Relaxed structures from a DFT study of interstitial Zn in SiGe (F-43m)

They can include metastable forms and reference structures, such as a clean host or a free molecule. Learned potentials proposed many of the starting structures, and made any amorphous part.

A periodic cell (Ge128Si128Zn, charge +2), relaxed in DD-r2SCAN (7.7% exact exchange):
257
Lattice="-11.077 11.077 11.077 11.077 -11.077 11.077 11.077 11.077 -11.077" pbc="T T T"
Si 9.71 9.671 -9.67
Ge 8.319 8.296 -8.295
Si 9.703 6.912 -6.911
Si 6.944 9.671 -6.905
Ge 8.305 5.536 -5.536
Ge 13.84 5.548 -5.548
Ge 5.535 8.306 -5.526
Ge 11.079 8.31 -5.535
Ge 8.309 11.079 -5.526
Ge 5.54 13.848 -5.526
Si 4.157 4.151 -4.15
Si 9.689 4.152 -4.152
Si 15.242 4.173 -4.173
Si 12.463 6.926 -4.151
Si 6.926 6.92 -4.148
Si 4.154 9.693 -4.145
Si 9.695 9.689 -4.148
Si 6.921 12.461 -4.145
Si 4.149 15.234 -4.148
Ge 2.772 2.768 -2.768
Ge 8.303 2.77 -2.77
Ge 13.786 2.829 -2.829
Ge 5.537 5.538 -2.767
Ge 11.067 5.548 -2.774
Ge 2.768 8.307 -2.765
Ge 8.305 8.309 -2.766
Ge 5.538 11.077 -2.762
Ge 2.77 13.845 -2.766
Si 4.156 1.385 -1.385
Si 9.682 1.384 -1.384
Si 15.173 1.442 -1.442
Si 1.39 4.157 -1.388
Si 6.921 4.154 -1.383
Si 12.442 4.173 -1.372
Si 4.154 6.923 -1.384
Si 9.688 6.927 -1.381
Si 1.384 9.694 -1.384
Si 6.922 9.692 -1.381
Si 4.153 12.462 -1.381
Si 1.387 15.228 -1.381
Ge 2.775 0 0
Ge 8.3 0 0
Ge 13.792 0 0
Zn 16.615 0 0
Ge 19.437 0 0
Ge 0.011 2.771 0.002
Ge 5.538 2.77 0
Ge 11.064 2.771 -0.002
Ge 16.615 2.823 0
Ge 2.771 5.539 0.001
Ge 8.305 5.539 -0.001
Ge 13.843 5.551 -0.002
Ge 0 8.31 0.001
Ge 5.538 8.307 0
Ge 11.076 8.31 -0.001
Ge 2.768 11.077 0
Ge 8.307 11.077 0
Ge 0 13.844 -0.001
Ge 5.538 13.847 0
Ge 2.771 16.615 -0.001
Ge 0.011 19.383 -0.002
Si 4.156 -1.385 1.385
Si 9.682 -1.384 1.384
Si 15.173 -1.442 1.442
Si 1.393 1.384 1.384
Si 6.919 1.385 1.385
Si 12.443 1.406 1.407
Si 18.056 1.442 1.442
Si -1.366 4.173 1.372
Si 4.154 4.154 1.384
Si 9.685 4.157 1.389
Si 15.208 4.172 1.407
Si 1.387 6.927 1.381
Si 6.921 6.923 1.384
Si 12.457 6.929 1.389
Si -1.386 9.693 1.383
Si 4.153 9.692 1.382
Si 9.692 9.694 1.384
Si 1.384 12.46 1.384
Si 6.922 12.462 1.382
Si -1.382 15.225 1.389
Si 4.154 15.231 1.384
Si 1.39 17.997 1.389
Ge 2.772 -2.768 2.768
Ge 8.303 -2.77 2.77
Ge 13.786 -2.829 2.829
Ge 0.011 0.002 2.771
Ge 5.537 0 2.77
Ge 11.064 -0.002 2.771
Ge 16.615 0 2.823
Ge -2.71 2.829 2.829
Ge 2.772 2.77 2.77
Ge 8.303 2.768 2.768
Ge 13.833 2.781 2.782
Ge 0.008 5.548 2.775
Ge 5.538 5.538 2.767
Ge 11.073 5.541 2.768
Ge -2.77 8.312 2.77
Ge 2.77 8.309 2.766
Ge 8.307 8.307 2.765
Ge -0.002 11.078 2.767
Ge 5.538 11.077 2.763
Ge 2.768 13.847 2.765
Ge 8.305 13.845 2.766
Ge 0.002 16.613 2.768
Si 4.149 6.92 4.148
Si 1.38 9.689 4.148
Si 6.921 9.693 4.145
Si 4.154 12.461 4.145
Si 4.157 -4.15 4.151
Si 9.689 -4.151 4.152
Si 15.242 -4.173 4.173
Si 1.39 -1.388 4.157
Si 6.921 -1.383 4.154
Si 12.442 -1.372 4.173
Si -1.366 1.372 4.173
Si 4.154 1.384 4.154
Si 9.685 1.389 4.157
Si 15.208 1.407 4.172
Si -4.167 4.173 4.173
Si 1.386 4.152 4.152
Si 6.918 4.151 4.151
Si 12.449 4.166 4.166
Si -1.388 6.926 4.152
Si 9.689 6.925 4.151
Si -4.156 9.693 4.154
Si -1.389 12.458 4.151
Si -4.151 15.225 4.157
Si 1.386 15.229 4.151
Ge 8.305 -5.536 5.536
Ge 13.84 -5.548 5.548
Ge 5.537 -2.767 5.538
Ge 11.067 -2.774 5.548
Ge 2.77 0.001 5.539
Ge 8.305 -0.001 5.539
Ge 0.008 2.775 5.548
Ge 5.538 2.767 5.538
Ge 11.073 2.768 5.541
Ge -2.765 5.548 5.548
Ge 2.77 5.536 5.536
Ge 8.312 5.529 5.529
Ge 13.847 5.541 5.541
Ge -5.539 8.31 5.539
Ge -0.004 8.31 5.536
Ge 5.54 8.306 5.526
Ge 11.085 8.303 5.529
Ge -2.772 11.078 5.538
Ge 2.766 11.079 5.526
Ge 8.309 11.075 5.526
Ge -5.54 13.844 5.539
Ge 5.535 13.848 5.526
Ge -0.01 13.852 5.529
Ge 13.843 -0.002 5.551
Si 9.703 -6.912 6.912
Si 12.463 -4.152 6.926
Si 6.926 -4.148 6.92
Si 4.154 -1.384 6.923
Si 9.688 -1.381 6.927
Si 1.387 1.381 6.927
Si 6.921 1.384 6.923
Si 12.457 1.389 6.929
Si 4.149 4.148 6.92
Si -1.388 4.152 6.926
Si 9.689 4.151 6.926
Si -4.159 6.927 6.927
Si 1.372 6.912 6.912
Si 6.91 6.904 6.904
Si 12.463 6.925 6.926
Si -6.923 9.694 6.923
Si -1.392 9.689 6.92
Si 4.131 9.671 6.905
Si 9.711 9.705 6.904
Si 1.365 12.449 6.904
Si -4.156 12.46 6.923
Si 6.944 12.483 6.905
Ge 8.367 8.248 8.248
Ge 8.319 -8.296 8.296
Ge 5.535 -5.526 8.306
Ge 11.079 -5.536 8.31
Ge 2.768 -2.765 8.307
Ge 8.305 -2.766 8.309
Ge 0 0.001 8.31
Ge 5.538 0 8.307
Ge 11.075 -0.001 8.31
Ge -2.77 2.77 8.312
Ge 2.77 2.766 8.309
Ge 8.307 2.765 8.307
Ge -5.539 5.539 8.31
Ge -0.004 5.536 8.31
Ge 5.54 5.526 8.306
Ge 11.085 5.529 8.303
Ge -8.305 8.307 8.307
Ge -2.774 8.309 8.309
Ge 2.756 8.296 8.296
Ge -5.54 11.077 8.307
Ge -0.013 11.079 8.306
Ge 5.538 11.077 8.255
Si 6.979 9.635 9.635
Si 9.709 -9.671 9.671
Si 6.944 -6.905 9.671
Si 4.154 -4.145 9.693
Si 9.695 -4.148 9.689
Si 1.384 -1.384 9.694
Si 6.922 -1.381 9.692
Si -1.386 1.384 9.693
Si 4.153 1.382 9.692
Si 9.691 1.384 9.694
Si 1.38 4.148 9.689
Si 6.921 4.145 9.693
Si -4.156 4.154 9.693
Si -6.923 6.923 9.694
Si -1.392 6.92 9.689
Si 4.131 6.905 9.671
Si 9.711 6.904 9.705
Si -9.684 9.693 9.693
Si -4.158 9.692 9.692
Si 1.366 9.671 9.671
Ge 8.309 -5.526 11.079
Ge 5.538 -2.763 11.077
Ge 2.768 0 11.077
Ge 8.307 0 11.077
Ge -0.002 2.767 11.078
Ge 5.538 2.763 11.077
Ge -2.772 5.538 11.078
Ge 2.766 5.526 11.079
Ge 8.309 5.526 11.075
Ge -5.54 8.307 11.077
Ge -0.013 8.306 11.079
Ge 5.538 8.254 11.077
Si 1.365 6.904 12.45
Si 6.921 -4.145 12.461
Si 4.153 -1.381 12.462
Si 1.384 1.384 12.461
Si 6.922 1.381 12.462
Si 4.154 4.145 12.461
Si -1.389 4.151 12.458
Si -4.156 6.923 12.461
Si 6.944 6.905 12.484
Ge 5.54 -5.526 13.848
Ge 2.77 -2.766 13.845
Ge 0 -0.001 13.844
Ge 5.538 0 13.847
Ge 2.768 2.765 13.847
Ge 8.305 2.766 13.845
Ge -5.54 5.539 13.844
Ge 5.535 5.526 13.848
Ge -0.01 5.529 13.852
Si 4.149 -4.148 15.234
Si 1.387 -1.381 15.228
Si -1.382 1.389 15.225
Si 4.154 1.384 15.231
Si -4.151 4.157 15.225
Si 1.386 4.151 15.229
Ge 2.771 -0.001 16.615
Ge 0.002 2.767 16.613
Si 1.39 1.389 17.997
Ge 0.011 -0.002 19.383

A periodic cell (Ge128Si128Zn, charge +1, net moment 1 μB), relaxed in DD-r2SCAN (7.7% exact exchange):
257
Lattice="-11.077 11.077 11.077 11.077 -11.077 11.077 11.077 11.077 -11.077" pbc="T T T"
Si 9.712 9.677 -9.677
Ge 8.313 8.302 -8.302
Si 9.697 6.918 -6.918
Si 6.938 9.677 -6.902
Ge 8.305 5.538 -5.538
Ge 13.841 5.549 -5.549
Ge 5.535 8.303 -5.529
Ge 11.077 8.31 -5.538
Ge 8.312 11.08 -5.528
Ge 5.541 13.851 -5.529
Si 9.688 4.154 -4.154
Si 15.234 4.173 -4.173
Si 12.461 6.926 -4.154
Si 4.155 4.148 -4.148
Si 6.923 6.92 -4.149
Si 4.153 9.692 -4.148
Si 9.695 9.691 -4.149
Si 6.923 12.462 -4.148
Si 4.152 15.235 -4.149
Ge 2.77 2.766 -2.766
Ge 8.304 2.77 -2.77
Ge 13.793 2.822 -2.822
Ge 5.537 5.537 -2.767
Ge 11.065 5.549 -2.774
Ge 2.768 8.307 -2.766
Ge 8.304 8.311 -2.768
Ge 5.538 11.077 -2.766
Ge 2.771 13.843 -2.768
Si 4.154 1.384 -1.384
Si 9.686 1.385 -1.385
Si 15.179 1.435 -1.436
Si 1.389 4.158 -1.386
Si 6.921 4.153 -1.383
Si 12.442 4.173 -1.38
Si 4.154 6.924 -1.384
Si 9.686 6.929 -1.383
Si 1.384 9.694 -1.384
Si 6.921 9.693 -1.383
Si 4.154 12.461 -1.383
Si 9.691 12.46 -1.384
Si 1.389 15.225 -1.383
Si 6.921 15.231 -1.384
Ge 2.771 0 0
Ge 8.304 0 0
Ge 13.792 0 0
Zn 16.615 0 0
Ge 19.438 0 0
Ge 0.009 2.774 0.003
Ge 5.538 2.769 0
Ge 11.066 2.774 -0.003
Ge 16.615 2.823 0
Ge 2.771 5.54 0.001
Ge 8.304 5.54 -0.001
Ge 13.84 5.548 -0.003
Ge 0.001 8.311 0.001
Ge 5.538 8.308 0
Ge 11.074 8.311 -0.001
Ge 2.769 11.077 0
Ge 8.306 11.077 0
Ge 0.001 13.844 -0.001
Ge 5.538 13.846 0
Ge 2.771 16.614 -0.001
Ge 0.009 19.38 -0.003
Si 4.154 -1.384 1.384
Si 9.686 -1.385 1.385
Si 15.179 -1.435 1.436
Si 1.389 1.385 1.385
Si 6.921 1.384 1.384
Si 12.44 1.4 1.4
Si 18.05 1.435 1.435
Si -1.367 4.173 1.38
Si 4.154 4.153 1.383
Si 9.687 4.157 1.386
Si 15.215 4.175 1.4
Si 1.389 6.929 1.383
Si 6.921 6.924 1.384
Si 12.457 6.928 1.386
Si 4.154 9.693 1.383
Si 9.691 9.694 1.384
Si 1.384 12.46 1.384
Si 6.921 12.461 1.383
Si -1.382 15.226 1.386
Si 4.154 15.23 1.384
Si 1.389 17.997 1.386
Ge 2.769 -2.766 2.766
Ge 8.304 -2.77 2.77
Ge 13.792 -2.822 2.822
Ge 0.009 0.003 2.774
Ge 5.538 0 2.769
Ge 11.066 -0.003 2.774
Ge 16.615 0 2.823
Ge -2.717 2.822 2.822
Ge 2.771 2.77 2.77
Ge 8.306 2.766 2.766
Ge 13.84 2.775 2.775
Ge 0.01 5.549 2.773
Ge 5.539 5.537 2.766
Ge 11.075 5.539 2.767
Ge -2.769 8.311 2.77
Ge 2.771 8.311 2.768
Ge 8.308 8.307 2.766
Ge -0.003 11.078 2.766
Ge 5.538 11.077 2.766
Ge 2.768 13.847 2.766
Ge 8.304 13.843 2.768
Ge 0 16.615 2.767
Si 4.154 -4.148 4.148
Si 6.921 4.148 4.148
Si 4.152 6.919 4.149
Si 1.38 9.691 4.149
Si 6.923 9.692 4.148
Si -1.391 12.46 4.148
Si 4.153 12.462 4.148
Si 9.688 -4.154 4.154
Si 15.234 -4.173 4.173
Si 1.389 -1.386 4.158
Si 6.921 -1.383 4.153
Si 12.442 -1.38 4.173
Si -1.367 1.38 4.173
Si 4.154 1.383 4.153
Si 9.687 1.386 4.157
Si 15.215 1.4 4.175
Si -4.159 4.173 4.173
Si 1.387 4.154 4.154
Si 12.455 4.159 4.159
Si -1.386 6.926 4.154
Si 9.691 6.923 4.151
Si -4.154 15.226 4.157
Si 1.384 15.231 4.151
Ge 8.305 -5.538 5.538
Ge 13.841 -5.549 5.549
Ge 5.537 -2.766 5.537
Ge 11.065 -2.773 5.549
Ge 2.771 0.001 5.54
Ge 8.304 -0.001 5.54
Ge 13.84 -0.003 5.548
Ge 0.01 2.774 5.549
Ge 5.538 2.767 5.537
Ge 11.075 2.767 5.539
Ge -2.766 5.549 5.549
Ge 2.77 5.538 5.538
Ge 8.311 5.528 5.528
Ge 13.848 5.539 5.539
Ge -5.539 8.311 5.54
Ge -0.002 8.31 5.538
Ge 5.541 8.303 5.528
Ge 11.087 8.304 5.528
Ge -2.773 11.078 5.537
Ge 2.763 11.08 5.528
Ge 8.312 11.074 5.528
Ge -5.54 13.844 5.54
Ge -0.012 13.85 5.528
Ge 5.534 13.851 5.528
Si 9.697 -6.918 6.918
Si 12.461 -4.154 6.926
Si 6.923 -4.149 6.919
Si 4.154 -1.384 6.924
Si 9.686 -1.383 6.929
Si 1.389 1.383 6.929
Si 6.921 1.384 6.924
Si 12.457 1.386 6.928
Si 4.152 4.149 6.92
Si -1.386 4.154 6.926
Si 9.691 4.151 6.923
Si -4.156 6.929 6.929
Si 1.378 6.918 6.918
Si 6.918 6.904 6.904
Si 12.464 6.923 6.923
Si -6.923 9.694 6.924
Si -1.39 9.691 6.919
Si 4.138 9.677 6.902
Si 9.71 9.697 6.904
Si -4.156 12.46 6.924
Si 1.365 12.457 6.904
Si 6.938 12.477 6.902
Ge 8.313 -8.302 8.302
Ge 5.534 -5.529 8.303
Ge 11.077 -5.538 8.31
Ge 2.768 -2.766 8.307
Ge 8.304 -2.768 8.311
Ge 0.001 0.001 8.311
Ge 5.538 0 8.308
Ge 11.074 -0.001 8.31
Ge -2.769 2.77 8.311
Ge 2.771 2.768 8.311
Ge 8.308 2.766 8.307
Ge -5.539 5.54 8.311
Ge -0.002 5.538 8.31
Ge 5.541 5.529 8.303
Ge 11.087 5.528 8.303
Ge -8.306 8.307 8.307
Ge -2.771 8.311 8.311
Ge 2.762 8.302 8.302
Ge 8.36 8.255 8.255
Ge -5.539 11.077 8.308
Ge -0.011 11.08 8.303
Ge 5.538 11.077 8.254
Si 6.973 9.642 9.641
Si 9.712 -9.677 9.677
Si 6.938 -6.902 9.677
Si 4.153 -4.148 9.692
Si 9.695 -4.149 9.691
Si 1.384 -1.384 9.694
Si 6.921 -1.383 9.693
Si 4.154 1.383 9.693
Si 9.691 1.384 9.694
Si 1.38 4.149 9.691
Si 6.922 4.148 9.692
Si -6.923 6.924 9.694
Si -1.39 6.92 9.691
Si 4.137 6.903 9.677
Si 9.71 6.904 9.697
Si -9.688 9.692 9.692
Si -4.156 9.693 9.693
Si 1.363 9.677 9.677
Ge 8.312 -5.529 11.08
Ge 5.538 -2.766 11.077
Ge 2.769 0 11.077
Ge 8.306 0 11.077
Ge -0.003 2.767 11.078
Ge 5.538 2.766 11.077
Ge -2.773 5.537 11.078
Ge 2.763 5.529 11.08
Ge 8.312 5.529 11.074
Ge -5.539 8.309 11.077
Ge -0.011 8.303 11.08
Ge 5.538 8.254 11.077
Si 6.922 -4.148 12.462
Si 4.154 -1.383 12.461
Si 9.691 -1.384 12.46
Si 1.384 1.384 12.46
Si 6.921 1.383 12.461
Si -1.391 4.148 12.46
Si 4.153 4.148 12.462
Si -4.156 6.924 12.46
Si 1.365 6.904 12.457
Si 6.938 6.902 12.477
Ge 2.771 -2.768 13.843
Ge 0.001 -0.001 13.843
Ge 5.538 0 13.846
Ge 2.768 2.766 13.847
Ge 8.304 2.768 13.843
Ge -5.54 5.54 13.843
Ge 5.541 -5.529 13.851
Ge -0.012 5.528 13.85
Ge 5.534 5.529 13.851
Si 4.152 -4.149 15.234
Si 1.389 -1.383 15.225
Si 6.921 -1.384 15.23
Si -1.382 1.386 15.226
Si 4.154 1.384 15.23
Si -4.154 4.158 15.226
Si 1.384 4.151 15.231
Ge 2.771 -0.001 16.614
Ge 0 2.767 16.615
Si 1.389 1.386 17.996
Ge 0.009 -0.003 19.38

A periodic cell (Ge128Si128Zn), relaxed in DD-r2SCAN (7.7% exact exchange):
257
Lattice="-11.077 11.077 11.077 11.077 -11.077 11.077 11.077 11.077 -11.077" pbc="T T T"
Si 9.696 9.694 -9.688
Si 9.684 6.931 -6.924
Si 9.69 12.46 -6.922
Si 6.92 15.23 -6.922
Ge 8.303 5.541 -5.54
Ge 13.837 5.546 -5.542
Ge 5.537 8.31 -5.538
Ge 11.073 8.311 -5.539
Ge 8.305 11.077 -5.538
Ge 5.537 13.844 -5.538
Si 9.687 4.158 -4.155
Si 6.92 6.924 -4.155
Si 12.456 6.927 -4.155
Si 4.154 9.694 -4.153
Si 9.69 9.694 -4.155
Si 6.92 12.46 -4.153
Si 4.154 15.23 -4.155
Si 15.22 4.179 -4.144
Ge 2.77 2.77 -2.768
Ge 13.845 2.769 -2.769
Ge 5.538 5.536 -2.773
Ge 11.077 5.537 -2.772
Ge 2.772 8.312 -2.768
Ge 8.308 8.307 -2.771
Ge 5.537 11.077 -2.769
Ge 8.302 13.842 -2.768
Si 9.687 1.383 -1.38
Si 15.22 1.395 -1.36
Si 6.923 4.146 -1.392
Si 1.387 4.155 -1.383
Si 12.461 4.154 -1.385
Si 4.154 6.919 -1.389
Si 9.693 6.921 -1.388
Si 6.923 9.691 -1.387
Si 4.152 12.463 -1.387
Ge 2.771 0.001 0.003
Ge 8.303 -0.001 0.003
Ge 13.837 -0.004 0.008
Ge 19.392 0.004 0.008
Ge 0.01 2.772 0.011
Ge 5.538 2.766 -0.003
Ge 11.077 2.767 -0.001
Ge 16.618 2.777 0.008
Ge 2.77 5.539 0.001
Ge 8.31 5.527 -0.011
Ge 13.848 5.537 -0.001
Ge 0 8.31 0.001
Ge 5.541 8.299 -0.008
Ge 11.087 8.304 -0.011
Ge 2.76 11.081 -0.008
Ge 8.315 11.073 -0.008
Ge 5.533 13.855 -0.008
Ge 2.765 16.627 -0.011
Si 4.154 -1.384 1.386
Si 9.684 -1.385 1.392
Si 15.229 -1.386 1.387
Si 1.391 1.385 1.392
Si 6.92 1.384 1.386
Si 12.456 1.383 1.389
Si 18 1.386 1.387
Si 4.154 4.15 1.38
Si -1.384 4.155 1.388
Si 9.693 4.151 1.383
Si 15.231 4.158 1.389
Si 1.384 6.923 1.385
Si 6.925 6.905 1.367
Si 12.464 6.921 1.383
Si 4.143 9.682 1.36
Si 9.709 9.69 1.367
Si 1.365 12.464 1.367
Si 6.932 12.472 1.36
Si 4.15 15.249 1.367
Si 1.382 18.003 1.383
Ge 8.351 8.263 2.725
Ge 5.537 11.077 2.713
Ge 2.723 13.891 2.725
Ge 2.767 -2.767 2.768
Ge 8.302 -2.77 2.774
Ge 13.844 -2.77 2.771
Ge 19.379 -2.765 2.768
Ge 0.002 0.001 2.773
Ge 5.537 0 2.771
Ge 11.073 -0.001 2.773
Ge 16.614 0 2.769
Ge -2.77 2.77 2.771
Ge 2.772 2.77 2.774
Ge 8.307 2.767 2.768
Ge 13.849 2.765 2.768
Ge 0 5.539 2.772
Ge 5.541 5.531 2.761
Ge 11.087 5.527 2.766
Ge -2.769 8.312 2.773
Ge 2.768 8.308 2.769
Ge -0.009 11.081 2.761
Ge -0.013 16.627 2.766
Si 4.143 6.898 4.144
Si 1.359 9.682 4.144
Si 6.962 9.653 4.114
Si 4.113 12.502 4.114
Si 4.151 -4.152 4.153
Si 15.231 -4.153 4.155
Si 9.695 -4.15 4.155
Si 1.385 -1.384 4.156
Si 6.92 -1.385 4.156
Si 12.462 -1.383 4.155
Si 17.997 -1.383 4.154
Si 4.154 1.385 4.156
Si 9.69 1.384 4.155
Si 15.231 1.383 4.154
Si 1.379 4.15 4.156
Si 12.468 4.146 4.153
Si 6.923 4.152 4.153
Si -1.39 6.919 4.155
Si 9.709 6.905 4.151
Si -4.155 9.694 4.156
Si -1.388 12.463 4.153
Si -4.156 15.23 4.155
Si 1.365 15.249 4.151
Ge 8.315 -5.531 5.543
Ge 13.849 -5.536 5.54
Ge 5.537 -2.769 5.539
Ge 11.079 -2.766 5.54
Ge 2.77 0 5.539
Ge 8.305 0 5.539
Ge 13.847 0 5.539
Ge -0.004 2.766 5.54
Ge 5.537 2.77 5.539
Ge 11.079 2.766 5.537
Ge -2.774 5.536 5.54
Ge 2.76 5.531 5.543
Ge 8.315 5.531 5.534
Ge 13.849 5.536 5.537
Ge -5.54 8.31 5.538
Ge -0.009 8.3 5.542
Ge 5.537 8.252 5.538
Ge 11.084 8.299 5.534
Ge -2.77 11.077 5.538
Ge 2.712 11.077 5.538
Zn 5.537 11.077 5.538
Ge 8.363 11.077 5.538
Ge -5.54 13.844 5.538
Ge -0.009 13.855 5.535
Ge 5.537 13.902 5.538
Si 9.709 -6.905 6.926
Si 6.923 -4.152 6.924
Si 12.468 -4.147 6.924
Si 4.154 -1.385 6.921
Si 9.69 -1.384 6.922
Si 1.385 1.384 6.922
Si 6.92 1.385 6.921
Si 12.462 1.383 6.922
Si -1.393 4.147 6.924
Si 9.696 4.15 6.922
Si 4.151 4.152 6.924
Si -4.156 6.924 6.922
Si 1.365 6.905 6.926
Si 6.932 6.898 6.933
Si 12.464 6.919 6.921
Si -1.388 9.691 6.924
Si 9.716 9.682 6.933
Si -4.155 12.46 6.921
Si 1.359 12.472 6.933
Si -6.923 15.23 6.922
Si 4.113 9.653 6.963
Si 6.962 12.501 6.963
Ge 5.541 -5.531 8.316
Ge 11.087 -5.527 8.311
Ge 2.772 -2.77 8.304
Ge 8.307 -2.767 8.309
Ge 0.002 -0.001 8.304
Ge 5.537 0 8.306
Ge 11.073 0.001 8.304
Ge 2.767 2.767 8.309
Ge 8.302 2.77 8.303
Ge 13.844 2.77 8.306
Ge -5.541 5.542 8.304
Ge -0.013 5.527 8.311
Ge 5.533 5.531 8.316
Ge 11.075 5.539 8.305
Ge -2.773 8.307 8.309
Ge 8.307 8.308 8.308
Ge -5.54 11.077 8.306
Ge -0.009 11.073 8.316
Ge -2.769 13.842 8.303
Ge 8.351 -8.263 8.352
Ge 2.724 8.263 8.352
Ge 5.537 11.077 8.364
Si 9.709 -9.69 9.71
Si 6.925 -6.905 9.71
Si 4.154 -4.15 9.697
Si 9.693 -4.151 9.694
Si 1.391 -1.385 9.685
Si 6.92 -1.384 9.691
Si 12.456 -1.383 9.688
Si -1.382 1.383 9.689
Si 4.154 1.384 9.691
Si 9.684 1.385 9.685
Si 6.92 4.15 9.697
Si -4.157 4.158 9.689
Si 1.382 4.151 9.694
Si 12.459 4.156 9.689
Si -6.925 6.931 9.685
Si -1.389 6.922 9.694
Si 4.15 6.905 9.71
Si 9.691 6.923 9.692
Si -9.69 9.694 9.697
Si -4.156 9.694 9.691
Si 1.366 9.69 9.71
Si 6.932 9.682 9.717
Si -6.923 12.46 9.691
Ge 8.31 -5.527 11.088
Ge 5.538 -2.766 11.08
Ge 2.772 -0.001 11.074
Ge 8.303 0.001 11.074
Ge -0.002 2.767 11.078
Ge 5.536 2.766 11.08
Ge 11.064 2.773 11.066
Ge -2.773 5.538 11.078
Ge 2.765 5.527 11.088
Ge 8.304 5.539 11.076
Ge -5.541 8.311 11.074
Ge -0.013 8.305 11.088
Ge 5.533 8.3 11.085
Ge 11.075 8.31 11.076
Si 6.923 -4.147 12.469
Si 4.154 -1.383 12.463
Si 9.687 -1.383 12.457
Si 1.387 1.383 12.457
Si 6.921 1.383 12.463
Si 4.152 4.147 12.469
Si -1.386 4.154 12.462
Si 9.688 4.156 12.46
Si -4.157 6.927 12.457
Si 1.382 6.922 12.465
Si 6.92 6.919 12.466
Ge 5.538 -5.536 13.85
Ge 2.77 -2.77 13.845
Ge 0.007 -0.004 13.838
Ge 5.537 0 13.848
Ge -2.77 2.769 13.846
Ge 8.304 2.77 13.845
Ge -5.544 5.547 13.838
Ge -0.002 5.538 13.849
Ge 5.536 5.536 13.85
Ge 2.767 2.765 13.851
Si 4.154 -4.153 15.232
Si 1.386 -1.386 15.23
Si -1.361 1.395 15.221
Si 4.152 1.383 15.233
Si -4.145 4.179 15.221
Si 1.387 4.158 15.232
Ge 2.768 0 16.615
Ge 0.007 2.778 16.619
Si 4.152 -1.383 17.998
Si 1.386 1.386 18.001
Ge 2.767 -2.765 19.38
Ge 0.007 0.004 19.393
